Relaxed structures from a DFT study of one triplet O2 molecule in amorphous Al2SiO5

They can include metastable forms, forms that only their symmetry keeps from distorting, and reference structures, such as a clean host or a free molecule. Many lattices were held, and may come from another functional. Learned potentials proposed many of the starting structures, and made any amorphous part.

A cell of the film with one added O2 (28 Al, 72 O and 14 Si atoms, net moment 2 μB), relaxed in r2SCAN+rVV10:
114
Lattice="10.8393 -0.0528 -0.0692 -0.0423 11.0346 0.3796 -0.0398 0.3741 11.6081" pbc="T T T"
Al 4.514 9.613 0.366
O 4.186 0.29 0.527
Si 4.455 4.246 0.633
O 2.96 8.901 0.572
O 5.684 5.264 0.724
O 6.979 7.529 0.679
O 7.455 0.578 0.845
O 0.259 8.779 0.887
Al 9.781 9.855 0.875
O 10.234 0.463 0.969
Si 0.465 4.022 1.418
Si 1.702 8.978 1.579
O 0.249 5.553 1.699
O 10.09 2.998 1.814
O 5.449 9.479 1.871
O 6.986 2.932 2.033
O 1.756 3.272 1.995
Al 6.957 8.624 1.975
O 8.614 9.265 2.072
Si 7.239 1.385 2.165
Si 10.147 1.436 2.201
O 4.385 3.875 2.267
O 1.561 10.318 2.451
O 2.021 7.74 2.729
Al 4.493 10.913 2.693
O 6.068 0.631 3.048
O 3.311 1.223 3.037
O 8.683 1.23 3.039
Al 3.082 2.958 3.028
Al 6.025 3.884 3.078
Al 0.623 6.579 3.058
Al 1.864 0.221 3.474
O 0.198 1.077 3.596
O 6.747 5.312 3.596
O 7.243 7.905 3.636
O 10.227 7.442 3.682
Al 8.971 8.545 3.692
O 3.683 9.763 3.82
O 4.786 7.028 3.92
Al 3.366 7.997 3.946
O 1.464 5.501 4.134
Si 6.31 6.676 4.284
O 5.523 2.809 4.399
Al 9.321 0.584 4.642
O 3.006 3.513 4.785
O 9.012 9.879 4.811
Al 6.018 0.948 4.859
Si 1.893 4.711 5.419
O 7.737 1.152 5.553
O 5.457 10.283 5.582
O 2.097 10.895 5.564
Si 4.457 3.103 5.732
O 2.983 8.238 5.678
Al 3.654 9.942 5.713
O 6.742 6.556 5.877
O 4.692 1.476 6.018
O 5.052 4.545 6.18
O 0.776 4.062 6.377
O 2.74 5.685 6.444
O 10.268 11.165 6.448
Al 9.164 9.668 6.658
O 9.316 7.886 6.763
O 7.472 9.451 6.993
Al 1.072 10.72 7.006
Al 6.513 4.98 7.149
Al 2.168 7.502 7.134
Al 7.525 7.655 7.082
Al 7.604 1.7 7.318
O 3.571 3.016 7.274
O 7.172 3.366 7.345
Al 5.774 9.86 7.303
O 1.065 8.989 7.417
Al 3.674 1.076 7.479
O 3.949 10.314 7.516
O 1.896 0.922 7.689
Al 3.687 4.76 7.677
O 6.326 0.354 7.839
O 0.676 6.567 7.794
O 5.795 8.114 7.901
Al 0.726 4.807 7.973
O 7.685 6.112 8.068
Al 10.503 7.969 8.131
O 8.864 1.128 8.387
O 5.131 5.561 8.377
O 3.313 7.422 8.465
O 9.763 9.721 8.474
Si 4.832 7.155 8.804
O 0.278 3.15 8.948
O 2.309 4.738 8.899
O 4.253 1.161 9.238
Al 1.278 1.671 9.156
O 9.663 4.902 9.26
Si 5.751 0.445 9.367
Si 8.595 6.147 9.43
O 9.487 7.437 9.493
Si 9.635 10.963 9.481
O 0.267 0.438 9.744
O 6.622 1.571 10.043
Si 10.143 3.611 10.104
O 1.233 8.25 10.107
O 5.292 7.264 10.347
O 2.32 2.415 10.417
O 5.438 10.108 10.52
Al 2.184 4.212 10.554
O 7.618 5.908 10.679
O 1.394 7.223 10.746
O 9.081 2.717 10.784
Al 8.077 1.323 10.915
Al 3.936 1.871 10.895
O 8.828 10.718 10.939
O 0.465 4.211 11.293
O 4.715 3.314 11.369
Si 6.403 6.716 11.402
O 3.029 5.196 11.683

A cell of the film with one added O2 (28 Al, 72 O and 14 Si atoms, net moment 2 μB), relaxed in r2SCAN+rVV10:
114
Lattice="10.8393 -0.0528 -0.0692 -0.0423 11.0346 0.3796 -0.0398 0.3741 11.6081" pbc="T T T"
O 2.921 8.911 0.383
Al 4.5 9.554 0.463
O 4.191 0.249 0.581
O 5.686 5.043 0.635
Si 4.292 4.274 0.73
O 0.235 8.772 0.714
Al 9.725 9.791 0.748
O 7.484 0.651 0.8
O 10.177 0.386 0.868
O 6.7 7.415 0.895
Si 0.608 3.897 1.318
Si 1.678 9.02 1.401
O 10.188 2.917 1.696
O 1.878 3.038 1.779
O 0.444 5.37 1.832
Al 6.883 8.622 2.04
O 8.561 9.205 1.968
O 5.375 9.457 2.004
Si 10.205 1.361 2.101
O 6.966 2.938 2.11
Si 7.282 1.397 2.154
O 1.567 10.396 2.233
O 4.348 3.818 2.336
O 1.969 7.826 2.558
Al 4.469 10.866 2.775
O 6.128 0.595 3.016
O 8.748 1.23 2.977
Al 0.682 6.63 2.974
O 3.373 1.156 3.118
Al 3.005 2.877 3.081
Al 5.963 3.834 3.167
O 0.248 0.982 3.499
O 10.166 7.341 3.54
O 6.621 5.314 3.634
Al 8.98 8.51 3.601
O 7.234 7.915 3.672
O 3.454 9.694 3.812
Al 1.899 11.083 3.784
O 4.728 7.116 4.024
Al 3.108 7.777 4.035
O 1.826 6.147 4.269
Si 6.249 6.712 4.296
Al 9.484 0.571 4.54
O 5.615 2.694 4.544
O 2.611 3.64 4.575
O 9.177 9.86 4.68
Al 6.158 0.831 4.804
Si 1.896 4.885 5.306
O 7.866 1.033 5.459
O 5.35 10.286 5.471
O 2.057 10.862 5.546
Al 3.583 9.901 5.667
O 2.913 8.229 5.784
O 6.797 6.597 5.873
O 5.092 4.686 6.091
Si 5.372 3.068 6.177
O 0.618 4.4 6.185
O 10.318 11.165 6.415
O 5.537 1.387 6.482
Al 9.158 9.68 6.522
O 2.689 5.609 6.588
O 7.423 9.395 6.621
O 9.382 7.899 6.73
O 6.884 3.337 6.986
Al 7.605 7.692 7.05
Al 1.117 10.819 7.034
Al 6.533 5.218 7.088
Al 7.414 1.487 7.197
Al 5.783 9.805 7.215
O 4.026 2.922 7.26
Al 2.168 7.661 7.313
O 3.983 10.347 7.442
O 2.059 1.089 7.548
Al 3.864 1.058 7.528
Al 3.815 4.701 7.583
O 1.069 9.129 7.616
Al 1.023 4.936 7.83
O 5.883 8.142 7.95
O 0.758 6.682 7.958
O 7.754 6.177 8.096
O 8.789 1.256 8.235
Al 10.483 8.062 8.154
O 5.166 5.654 8.292
O 9.488 9.741 8.35
O 6.487 10.952 8.427
O 3.362 7.564 8.557
O 0.32 3.317 8.768
Si 4.865 7.207 8.834
Al 1.231 1.769 8.939
O 2.53 4.607 8.885
O 0.239 0.442 9.309
O 4.361 0.983 9.299
Si 9.525 11.039 9.283
O 9.627 5 9.424
O 7.216 3.894 9.455
Si 8.64 6.265 9.51
O 9.538 7.554 9.545
Si 5.826 11.274 9.874
O 6.709 1.466 10.025
Si 10.267 3.684 10.027
O 6.124 3.926 10.001
O 2.228 2.266 10.288
O 5.266 7.208 10.383
Al 2.44 4.101 10.591
O 9.293 2.649 10.664
O 5.557 9.976 10.742
O 7.672 6.125 10.772
O 8.86 10.761 10.809
Al 8.191 1.353 10.901
Al 3.777 1.697 10.888
O 0.613 4.2 11.21
O 4.155 3.332 11.358
Si 6.327 6.666 11.472
O 2.953 5.374 11.747

A cell of the film with one added O2 (28 Al, 72 O and 14 Si atoms, net moment 2 μB), relaxed in r2SCAN+rVV10:
114
Lattice="10.8393 -0.0528 -0.0692 -0.0423 11.0346 0.3796 -0.0398 0.3741 11.6081" pbc="T T T"
O 2.975 4.939 0.221
O 2.853 8.958 0.459
Al 4.439 9.589 0.53
O 4.171 0.283 0.675
Si 4.316 4.245 0.767
O 5.662 5.095 0.76
O 0.163 8.814 0.798
Al 9.652 9.837 0.837
O 10.142 0.423 0.941
O 7.391 0.678 0.851
O 6.883 7.397 0.873
Si 0.561 3.893 1.405
Si 1.61 9.05 1.484
O 10.14 2.927 1.808
O 1.83 3.021 1.848
O 0.419 5.371 1.912
Al 6.85 8.59 2.065
O 8.501 9.257 2.071
O 5.325 9.412 2.052
Si 7.238 1.384 2.236
Si 10.16 1.366 2.198
O 6.956 2.932 2.228
O 1.515 10.415 2.334
O 4.337 3.749 2.365
O 1.899 7.845 2.633
Al 4.437 10.855 2.86
O 6.087 0.579 3.104
O 8.699 1.184 3.053
Al 2.969 2.882 3.146
Al 0.618 6.64 3.055
O 3.335 1.16 3.213
Al 5.918 3.812 3.261
O 0.199 0.988 3.602
O 10.077 7.327 3.603
O 6.534 5.314 3.711
O 7.165 7.902 3.72
Al 8.909 8.519 3.683
O 3.418 9.699 3.895
Al 1.86 11.099 3.882
O 4.653 7.114 4.09
Al 3.042 7.791 4.114
O 1.744 6.179 4.369
Si 6.173 6.715 4.369
O 9.143 3.827 4.542
Al 9.437 0.562 4.641
O 2.613 3.702 4.623
O 5.591 2.685 4.655
O 9.126 9.845 4.789
Al 6.122 0.824 4.902
O 8.878 4.63 5.426
Si 1.906 4.923 5.407
O 7.824 1.036 5.57
O 5.32 10.274 5.567
O 2.029 10.872 5.645
Al 3.551 9.897 5.756
O 6.71 6.604 5.949
O 2.862 8.243 5.863
O 5.051 4.664 6.191
Si 5.318 3.047 6.292
O 0.676 4.367 6.314
O 10.281 11.142 6.514
O 5.478 1.371 6.583
O 2.728 5.692 6.637
Al 9.122 9.665 6.633
O 7.387 9.384 6.733
O 9.335 7.882 6.835
Al 7.553 7.671 7.121
Al 1.08 10.777 7.125
O 6.805 3.315 7.17
Al 6.47 5.195 7.181
Al 7.37 1.487 7.321
O 3.94 2.91 7.333
Al 5.744 9.789 7.316
Al 2.144 7.596 7.382
O 3.948 10.327 7.535
Al 3.805 1.039 7.608
O 2.002 1.031 7.683
Al 3.753 4.701 7.671
O 1.033 9.085 7.702
Al 0.885 4.888 7.981
O 0.71 6.649 8.049
O 5.843 8.109 8.036
O 7.714 6.123 8.129
O 8.769 1.251 8.333
Al 10.442 8.034 8.257
O 5.129 5.596 8.437
O 9.474 9.729 8.472
O 6.461 10.947 8.522
O 3.329 7.53 8.652
O 0.281 3.236 8.89
O 2.444 4.606 8.949
Si 4.833 7.175 8.935
Al 1.214 1.711 9.093
O 4.301 0.969 9.374
O 9.628 4.953 9.371
Si 9.484 11.033 9.404
O 0.183 0.429 9.507
Si 8.589 6.184 9.537
Si 5.829 0.286 9.569
O 9.452 7.495 9.625
O 6.622 1.592 10.028
Si 10.206 3.661 10.11
O 2.226 2.279 10.416
O 5.268 7.226 10.478
Al 2.39 4.106 10.651
O 9.151 2.733 10.769
O 7.584 5.907 10.751
Al 8.076 1.413 10.949
O 5.551 10.04 10.854
O 8.755 10.799 10.906
Al 3.81 1.738 10.966
O 4.293 3.372 11.308
O 0.546 4.202 11.289
Si 6.354 6.631 11.522

A cell of the film with one added O2 (28 Al, 72 O and 14 Si atoms, net moment 2 μB), relaxed in r2SCAN+rVV10:
114
Lattice="10.927 -0.2138 -0.2099 -0.2138 11.1289 -0.0588 -0.2099 -0.0588 11.3736" pbc="T T T"
O 3.032 0.189 0.121
O 1.253 4.713 0.056
O 9.609 4.741 0.071
Al 5.697 8.277 0.07
O 3.814 4.403 0.183
Al 8.439 3.449 0.259
O 10.619 2.093 0.451
O 6.94 4.341 0.457
O 2.64 6.788 0.623
Si 3.166 9.847 0.658
Al 1.213 1.15 0.818
Si 2.53 5.173 0.831
Si 1.248 7.63 0.842
O 1.679 9.163 0.832
Al 5.335 3.752 0.924
Al 6.784 1.077 1.177
Al 6.613 6.055 1.18
Al 9.868 6.018 1.295
O 8.285 6.761 1.317
O 8.251 2.047 1.401
O 2.189 2.192 1.779
O 5.595 2.274 1.825
O 6.092 7.804 1.758
O 8.601 9.547 1.814
O 0.049 0.273 2.009
Al 9.909 1.61 1.981
O 6.194 10.868 2.132
O 0.635 6.922 2.213
O 3.728 9.867 2.181
O 5.441 5.088 2.267
Al 7.744 8.138 2.326
O 2.469 4.855 2.431
Si 9.766 10.231 2.632
O 9.574 5.031 2.706
Si 4.953 10.418 3.039
Al 1.721 3.243 3.059
O -0.114 2.958 3.24
O 9.268 0.508 3.414
Al 5.593 2.214 3.598
Al 1.807 6.261 3.629
O 10.367 9.196 3.63
O 4.602 0.706 3.814
Si 10.373 4.181 3.753
Al 4.955 5.332 3.983
O 7.958 7.656 3.971
O 7.173 1.935 4.183
O 5.353 9.399 4.246
O 0.959 4.868 4.301
O 2.412 2.386 4.439
O 3.514 6.342 4.38
O 1.933 10.406 4.362
O 4.796 3.528 4.489
Al 2.949 0.698 4.597
Si 8.275 0.908 4.699
O 1.523 7.646 4.762
Al 0.777 9.255 4.87
O 6.119 6.07 5.004
O 9.521 3.941 5.067
O 7.434 10.673 5.187
Si 7.405 6.977 5.3
Si 6.19 9.752 5.621
Al 3.587 2.846 5.674
Al 2.985 7.494 5.765
O 9.19 1.523 5.867
O 6.93 8.386 6.231
O 3.571 1.132 6.252
Si 9.764 2.97 6.327
O 8.395 6.246 6.318
O 0.279 9.417 6.526
O 5.21 10.339 6.698
O 3.254 3.974 6.837
O 2.845 9.049 6.799
O 0.388 3.063 6.936
O 3.088 6.576 7.207
Al 3.669 10.845 7.328
O 8.797 3.653 7.455
Si 1.386 9.287 7.662
O 9.633 10.549 7.779
Si 3.222 5.178 7.868
Al 8.675 5.681 7.931
O 9.99 0.602 8.129
Al 7.24 8.384 8.101
O 1.966 10.721 8.252
O 6.317 2.079 8.409
Al 1.18 3.176 8.461
O 5.905 7.402 8.468
O 8.738 7.523 8.608
O 7.23 10.064 8.595
Al 7.602 3.216 8.671
O 2.081 4.677 8.944
O 4.48 4.894 8.931
O 7.281 4.966 8.887
O 10.234 5.553 8.877
O 0.842 8.353 8.86
O 4.324 0.411 9.056
O 2.519 2.288 9.255
Al 5.876 5.961 9.338
Al 10.375 7.305 9.28
Si 5.49 1.394 9.602
O -0.158 3.076 9.558
Al 2.376 0.573 9.79
Al 3.514 3.627 9.905
O 8.39 2.575 10.088
Al 9.988 1.412 10.199
Al 10.6 4.387 10.188
Si 7.382 10.409 10.156
O 0.701 0.726 10.461
O 4.879 2.601 10.543
O 8.967 -0.017 10.577
O 6.424 0.555 10.746
O 5.643 6.488 10.993
O 6.858 9.149 10.966
O 3.986 9.004 11.109
O -0.282 7.323 11.28

A cell of the film with one added O2 (28 Al, 72 O and 14 Si atoms, net moment 2 μB), relaxed in r2SCAN+rVV10:
114
Lattice="10.927 -0.2138 -0.2099 -0.2138 11.1289 -0.0588 -0.2099 -0.0588 11.3736" pbc="T T T"
O 1.286 4.697 0.01
Al 5.733 8.31 0.044
O 3.005 0.181 0.116
O 3.832 4.424 0.181
O 9.644 4.721 0.175
Al 8.437 3.453 0.305
O 10.643 2.083 0.47
O 6.95 4.357 0.481
O 2.623 6.796 0.634
Si 3.162 9.843 0.658
Al 1.232 1.124 0.806
Si 2.533 5.179 0.817
Si 1.224 7.634 0.831
O 1.678 9.161 0.841
Al 5.344 3.754 0.93
Al 6.792 1.059 1.173
Al 6.602 6.078 1.19
O 8.282 6.773 1.346
O 8.268 2.017 1.412
Al 9.84 5.996 1.403
O 6.099 7.839 1.743
O 2.206 2.167 1.772
O 5.628 2.278 1.834
O 8.568 9.585 1.843
O 0.042 0.255 1.999
Al 9.929 1.595 1.997
O 6.177 10.859 2.128
O 0.6 6.907 2.2
O 3.708 9.878 2.183
O 5.425 5.103 2.257
Al 7.738 8.156 2.348
O 2.453 4.852 2.414
Si 9.77 10.225 2.648
O 9.507 5.031 2.815
Al 1.731 3.239 3.029
Si 4.937 10.415 3.039
O -0.095 2.969 3.216
O 9.322 0.511 3.472
Al 5.633 2.203 3.61
Al 1.794 6.278 3.617
O 10.374 9.144 3.595
O 4.613 0.711 3.818
Si 10.369 4.15 3.788
Al 4.92 5.321 3.964
O 7.944 7.641 3.986
O 7.208 1.919 4.215
O 5.305 9.38 4.245
O 0.942 4.891 4.288
O 1.89 10.471 4.315
O 2.421 2.42 4.428
O 3.485 6.33 4.363
O 4.817 3.521 4.476
Al 2.949 0.731 4.584
Si 8.29 0.872 4.747
O 1.555 7.703 4.724
Al 0.778 9.303 4.865
O 6.053 6.091 4.979
O 9.555 3.805 5.099
O 7.41 10.621 5.131
Si 7.35 6.962 5.297
Si 6.16 9.738 5.61
Al 3.599 2.866 5.662
Al 3.006 7.52 5.746
O 9.144 1.42 6.002
O 3.572 1.155 6.244
O 6.887 8.369 6.223
O 8.275 6.176 6.331
Si 9.771 2.869 6.39
O 0.24 9.549 6.507
O -0.083 6.745 6.605
O 0.576 5.716 6.732
O 5.191 10.345 6.686
O 3.271 4.017 6.801
O 2.8 9.081 6.762
O 0.397 2.912 6.98
O 3.222 6.619 7.194
Al 3.661 10.869 7.322
O 8.821 3.629 7.485
Si 1.347 9.349 7.634
Si 3.261 5.207 7.847
Al 8.653 5.688 7.949
Al 7.247 8.394 8.074
O 1.978 10.751 8.246
O 6.33 2.094 8.421
Al 1.194 3.184 8.48
O 5.919 7.426 8.497
O 7.252 10.08 8.52
O 8.745 7.529 8.561
Al 7.614 3.225 8.695
O 0.819 8.382 8.813
O 2.103 4.7 8.907
O 4.501 4.9 8.928
O 7.281 4.968 8.909
O 10.183 5.554 8.942
O 4.33 0.431 9.057
O 2.537 2.313 9.273
Al 5.885 5.976 9.346
Al 10.37 7.323 9.266
Si 5.498 1.408 9.608
O -0.165 3.087 9.558
Al 2.382 0.592 9.783
Al 3.532 3.652 9.903
O 8.407 2.614 10.123
Si 7.409 10.429 10.076
Al 10.01 1.45 10.225
Al 10.575 4.389 10.227
O 9.007 0.009 10.43
O 0.701 0.752 10.429
O 4.892 2.612 10.556
O 6.453 0.564 10.73
O 6.897 9.18 10.918
O 5.655 6.508 10.998
O 4.005 9.025 11.113
O -0.275 7.361 11.245

A cell of the film with one added O2 (28 Al, 72 O and 14 Si atoms, net moment 2 μB), relaxed in r2SCAN+rVV10:
114
Lattice="10.927 -0.2138 -0.2099 -0.2138 11.1289 -0.0588 -0.2099 -0.0588 11.3736" pbc="T T T"
O 4.279 9.149 -0.062
O 1.275 4.72 -0.028
O 2.898 0.11 0.072
O 9.612 4.739 0.075
Al 5.762 8.311 0.118
O 3.785 4.387 0.217
Al 8.433 3.443 0.294
O 10.638 2.091 0.458
O 6.931 4.338 0.474
Al 1.188 1.051 0.738
Si 3.116 9.851 0.745
O 2.614 6.752 0.829
Si 1.19 7.586 0.836
Al 5.325 3.726 0.924
Si 2.485 5.131 0.87
O 1.662 9.108 0.91
Al 6.788 1.036 1.17
Al 6.585 6.051 1.198
O 8.266 1.998 1.405
Al 9.779 5.891 1.417
O 8.274 6.743 1.355
O 2.225 2.038 1.701
O 5.629 2.262 1.84
O 6.108 7.797 1.791
O 8.483 9.603 1.828
O -0.012 0.237 1.936
Al 9.932 1.601 1.995
O 6.138 10.837 2.113
O 0.475 6.844 2.157
O 5.393 5.079 2.251
O 3.615 9.972 2.276
Al 7.751 8.129 2.362
O 2.295 4.742 2.454
Si 9.727 10.21 2.593
O 9.401 4.802 2.708
Al 1.748 3.075 2.95
Si 4.922 10.425 3.063
O -0.032 2.941 3.242
O 9.338 0.489 3.478
O 10.354 9.07 3.453
Al 5.662 2.206 3.619
Al 1.693 6.246 3.616
Si 10.317 4.111 3.8
O 4.64 0.721 3.863
Al 4.901 5.323 3.96
O 7.975 7.614 3.987
O 7.228 1.891 4.217
O 5.28 9.362 4.248
O 1.77 10.558 4.235
O 3.426 6.295 4.301
O 2.455 2.419 4.401
O 0.724 5.077 4.45
O 4.841 3.522 4.484
Al 2.949 0.719 4.571
O 1.514 7.729 4.639
Si 8.296 0.834 4.757
Al 0.73 9.317 4.758
O 9.432 3.674 5.038
O 6.043 6.099 4.968
O 7.384 10.591 5.116
Si 7.364 6.94 5.29
Al 3.625 2.845 5.65
Si 6.143 9.704 5.613
Al 2.936 7.502 5.67
O 9.132 1.346 6.043
O 3.564 1.131 6.229
O 6.893 8.343 6.216
O 8.336 6.15 6.277
Si 9.718 2.83 6.375
O 0.161 9.611 6.376
O 2.725 9.081 6.642
O 5.167 10.289 6.699
O 3.296 3.925 6.85
O 0.356 2.958 6.944
O 3.112 6.525 7.063
Al 3.638 10.858 7.301
O 8.765 3.593 7.465
Si 1.266 9.387 7.495
Si 3.223 5.173 7.825
Al 8.636 5.645 7.904
Al 7.223 8.364 8.072
O 1.937 10.749 8.166
O 6.276 2.07 8.424
O 5.898 7.371 8.447
Al 1.156 3.167 8.452
O 8.703 7.483 8.547
O 7.231 10.053 8.515
O 0.712 8.408 8.634
Al 7.569 3.197 8.688
O 10.211 5.54 8.81
O 2.053 4.68 8.877
O 4.452 4.904 8.941
O 7.257 4.945 8.891
O 4.28 0.403 9.056
O 3.422 8.277 9.08
Al 10.361 7.307 9.168
O 2.491 2.296 9.272
Al 5.867 5.954 9.352
O -0.203 3.096 9.537
Si 5.449 1.385 9.614
O 3.016 7.271 9.642
Al 2.327 0.56 9.735
Al 3.476 3.644 9.911
O 8.362 2.584 10.115
Si 7.389 10.413 10.068
Al 9.965 1.465 10.208
Al 10.582 4.432 10.156
O 8.972 0.012 10.43
O 0.635 0.737 10.36
O 4.845 2.595 10.56
O 6.413 0.539 10.727
O 6.902 9.15 10.904
O 5.657 6.518 11.004
O -0.176 7.341 11.107

A cell of the film with one added O2 (28 Al, 72 O and 14 Si atoms, net moment 2 μB), relaxed in r2SCAN+rVV10:
114
Lattice="11.0109 -0.311 -0.2286 -0.3067 11.0118 0.2055 -0.2306 0.2105 10.8225" pbc="T T T"
Si 9.362 2.624 0.068
O 7.939 6.259 0.081
O 1.304 3.641 0.322
O 9.738 4.293 0.324
O 7.809 2.222 0.379
O 1.606 0.857 0.624
Al 2.633 6.564 0.558
O 0.935 9.416 0.731
Al 0.036 7.917 0.763
O 10.356 1.848 1
O 5.5 1.025 1.137
O 3.633 7.864 1.187
Al 4.112 9.546 1.152
Al 0.362 4.807 1.333
O 0.994 6.444 1.298
O 3.44 5.236 1.435
O 7.694 -0.186 1.508
Si 7.136 1.355 1.575
Al 1.097 2.276 1.656
O 6.118 6.624 1.65
O 9.75 7.558 1.708
Al 8.021 6.793 1.867
Si 1.294 10.522 1.927
O 3.015 2.567 2.109
O 3.024 10.617 2.095
Al 4.114 1.196 2.281
O 5.418 9.12 2.296
Si 3.703 4.052 2.503
Al 4.778 7.384 2.5
O 5.25 3.715 2.689
O 0.733 3.872 2.743
O 7.868 8.411 2.827
Si 6.895 9.702 2.764
O 1.063 0.812 2.876
O 7.267 2.029 2.991
O 8.294 5.581 3.1
Al 9.706 8.649 3.15
O 0.895 9.363 3.147
O 9.573 10.309 3.623
Si 10.862 0.478 3.842
O 4.92 1.131 3.804
O 10.257 1.939 3.948
O 3.829 7.188 3.903
Al 6.098 2.885 3.987
O 3.101 4.412 4.002
O 6.622 10.318 4.202
Al 0.212 3.654 4.419
Si 8.513 4.96 4.537
O 6.319 7.023 4.482
O 10.341 7.806 4.557
Al 1.097 8.404 4.567
Si 5.646 -0.03 4.738
O 10.161 4.683 4.7
Al 2.928 6.011 4.739
O 1.321 6.669 4.84
O 7.396 3.884 4.994
O 6.318 7.904 5.338
O 4.277 9.842 5.286
O 5.07 3.27 5.423
O 0.603 0.586 5.54
Al 10.647 6.318 5.526
O 1.436 3.392 5.693
Al 3.332 3.558 5.822
O 8.647 6.076 5.803
O 6.285 0.834 5.898
O 1.692 9.196 6.061
O 3.463 5.407 6.316
Al 6.253 3.759 6.648
Al 3.416 9.09 6.552
O 3.068 2.004 6.812
O 10.189 2.208 6.821
Al 0.951 2.091 6.901
O 6.324 5.625 6.868
Al 0.486 10.268 6.908
Si 7.817 6.239 7.231
O 0.13 7.16 7.289
O 7.413 2.627 7.442
Al 4.638 6.05 7.523
O 10.009 9.671 7.495
Al 6.663 0.702 7.558
O 4.218 7.841 7.58
O 7.663 7.737 7.652
O 1.594 0.403 7.83
Si 8.967 2.176 7.827
O 4.864 4.003 7.845
Si 3.438 0.859 7.927
O 3.452 10.236 7.908
O 8.481 0.559 7.998
O 6.109 9.999 8.207
O 5.14 1.235 8.374
O 8.431 5.317 8.386
O 1.111 2.64 8.752
Si 9.33 10.399 8.764
Al 0.554 6.866 8.903
Al 7.149 8.77 8.898
Al 4.643 9.292 8.961
O 0.265 5.15 9.084
O 9.288 2.761 9.293
O 2.828 4.5 9.321
O 10.619 0.27 9.397
Si 4.408 4.169 9.385
O 3.065 1.168 9.529
Si 1.294 4.037 9.526
Al 1.258 1.029 9.647
O 5.024 5.712 9.554
O 8.479 9.434 9.717
O 10.252 7.067 9.847
O 2.023 7.254 9.764
Al 9.031 5.791 9.933
O 5.777 8.169 9.858
Al 4.746 1.284 10.154
O 4.854 3.054 10.385
O 4.38 10.353 10.441
Al 5.958 6.665 10.711

A cell of the film with one added O2 (28 Al, 72 O and 14 Si atoms, net moment 2 μB), relaxed in r2SCAN+rVV10:
114
Lattice="11.0109 -0.311 -0.2286 -0.3067 11.0118 0.2055 -0.2306 0.2105 10.8225" pbc="T T T"
Si 9.356 2.619 0.053
O 7.941 6.258 0.074
O 1.3 3.641 0.311
O 9.73 4.287 0.308
O 7.798 2.239 0.363
O 1.606 0.862 0.615
Al 2.604 6.575 0.587
O 0.911 9.42 0.731
Al 0.004 7.924 0.754
O 10.347 1.849 0.994
O 5.495 1.022 1.136
Al 4.074 9.535 1.149
Al 0.349 4.802 1.32
O 0.955 6.447 1.297
O 3.571 7.862 1.284
O 3.411 5.243 1.441
O 7.707 -0.174 1.451
Si 7.132 1.363 1.557
Al 1.089 2.279 1.647
O 6.122 6.604 1.641
O 9.724 7.573 1.709
Al 8.004 6.8 1.868
Si 1.282 10.529 1.922
O 3.002 2.579 2.1
O 3.013 10.627 2.091
O 5.421 9.111 2.234
Al 4.1 1.208 2.269
Si 3.688 4.06 2.504
Al 4.814 7.382 2.502
O 5.24 3.738 2.669
O 0.723 3.873 2.733
Si 6.875 9.725 2.706
O 7.83 8.421 2.833
O 1.045 0.819 2.868
O 7.253 2.05 2.969
O 0.906 9.379 3.147
O 8.264 5.644 3.154
Al 9.672 8.642 3.163
O 9.563 10.303 3.633
Si 10.851 0.48 3.841
O 4.861 1.176 3.814
O 10.248 1.942 3.946
Al 6.099 2.923 3.963
O 3.094 4.414 4.007
O 4.143 7.075 4.023
O 6.548 10.433 4.081
Al 0.212 3.653 4.411
O 10.355 7.787 4.548
Si 8.522 4.989 4.567
Al 1.098 8.443 4.571
Si 5.591 -0.009 4.705
O 10.183 4.71 4.685
Al 3.02 6.023 4.753
O 1.42 6.725 4.807
O 7.417 3.887 4.995
O 4.251 9.828 5.233
O 5.081 3.282 5.409
O 6.734 8.14 5.429
O 0.586 0.581 5.54
Al 10.702 6.314 5.52
O 7.737 8.809 5.646
O 1.434 3.381 5.683
Al 3.334 3.552 5.81
O 6.243 0.778 5.909
O 8.674 6.072 5.858
O 1.693 9.217 6.068
O 3.461 5.382 6.343
Al 3.426 9.094 6.537
Al 6.262 3.746 6.64
O 3.087 2.004 6.801
O 10.188 2.206 6.808
O 6.328 5.627 6.837
Al 0.948 2.093 6.897
Al 0.485 10.273 6.919
Si 7.822 6.174 7.281
O 0.195 7.154 7.276
O 7.413 2.592 7.419
Al 4.655 6.053 7.512
O 10.02 9.64 7.52
Al 6.668 0.673 7.556
O 4.227 7.845 7.575
O 1.6 0.412 7.823
Si 8.967 2.16 7.814
O 4.897 3.981 7.846
Si 3.453 0.863 7.918
O 7.69 7.601 7.903
O 3.47 10.243 7.888
O 8.49 0.537 7.979
O 6.132 9.969 8.238
O 5.155 1.219 8.384
O 8.432 5.189 8.389
O 1.116 2.651 8.737
Si 9.336 10.394 8.776
Al 0.571 6.876 8.907
Al 7.15 8.763 9.007
Al 4.636 9.284 8.961
O 0.28 5.161 9.081
O 9.293 2.728 9.284
O 2.841 4.499 9.312
O 10.631 0.283 9.38
Si 4.42 4.161 9.374
O 3.068 1.185 9.515
Si 1.304 4.043 9.517
O 5.037 5.708 9.532
Al 1.265 1.043 9.637
O 10.241 7.064 9.83
O 2.027 7.276 9.789
O 8.494 9.464 9.77
Al 9.021 5.779 9.911
O 5.74 8.18 9.921
Al 4.742 1.281 10.155
O 4.852 3.053 10.389
O 4.333 10.342 10.436
Al 5.958 6.646 10.705
